Relaxed crystal structures

LuTiSi (P4/nmm), no spin, relaxed in r2SCAN:
{"group": "P4/nmm", "origin": 2, "cell": {"a": 3.971, "c": 7.373}, "sites": [["Ti", "2a", 0.75, 0.25, 0], ["Si", "2c", 0.25, 0.25, 0.2473], ["Lu", "2c", 0.25, 0.25, 0.656]]}

TiAuB (Cmcm), relaxed in r2SCAN:
{"group": "Cmcm", "cell": {"a": 3.36, "b": 14.541, "c": 3.094}, "sites": [["Ti", "4c", 0, 0.4179, 0.25], ["Au", "4c", 0, 0.1922, 0.25], ["B", "4c", 0, 0.029, 0.25]]}

TiAuB (P-3m1), relaxed in PBE:
{"group": "P-3m1", "cell": {"a": 3.042, "c": 9.901}, "sites": [["Ti", "2c", 0, 0, 0.3428], ["Au", "2d", "1/3", "2/3", 0.1231], ["B", "2d", "1/3", "2/3", 0.5017]]}

TiHgB (P-3m1), relaxed in PBE:
{"group": "P-3m1", "cell": {"a": 3.102, "c": 10.365}, "sites": [["Ti", "2c", 0, 0, 0.3529], ["Hg", "2d", "1/3", "2/3", 0.1276], ["B", "2d", "1/3", "2/3", 0.5011]]}

TiHgB (Cmcm), relaxed in PBE:
{"group": "Cmcm", "cell": {"a": 3.21, "b": 17.914, "c": 3.034}, "sites": [["Ti", "4c", 0, 0.4299, 0.25], ["Hg", "4c", 0, 0.1847, 0.25], ["B", "4c", 0, 0.0207, 0.25]]}

TiHgB (P-3m1), relaxed in r2SCAN:
{"group": "P-3m1", "cell": {"a": 3.091, "c": 10.249}, "sites": [["Ti", "2c", 0, 0, 0.3516], ["Hg", "2d", "1/3", "2/3", 0.1259], ["B", "2d", "1/3", "2/3", 0.5013]]}

TiReB (Cmcm), relaxed in PBE:
{"group": "Cmcm", "cell": {"a": 3.199, "b": 14.439, "c": 3.073}, "sites": [["Ti", "4c", 0, 0.4148, 0.25], ["Re", "4c", 0, 0.1995, 0.25], ["B", "4c", 0, 0.0345, 0.25]]}

TiOsB (Cmcm), relaxed in PBE:
{"group": "Cmcm", "cell": {"a": 3.168, "b": 14.424, "c": 3.06}, "sites": [["Ti", "4c", 0, 0.413, 0.25], ["Os", "4c", 0, 0.192, 0.25], ["B", "4c", 0, 0.0343, 0.25]]}
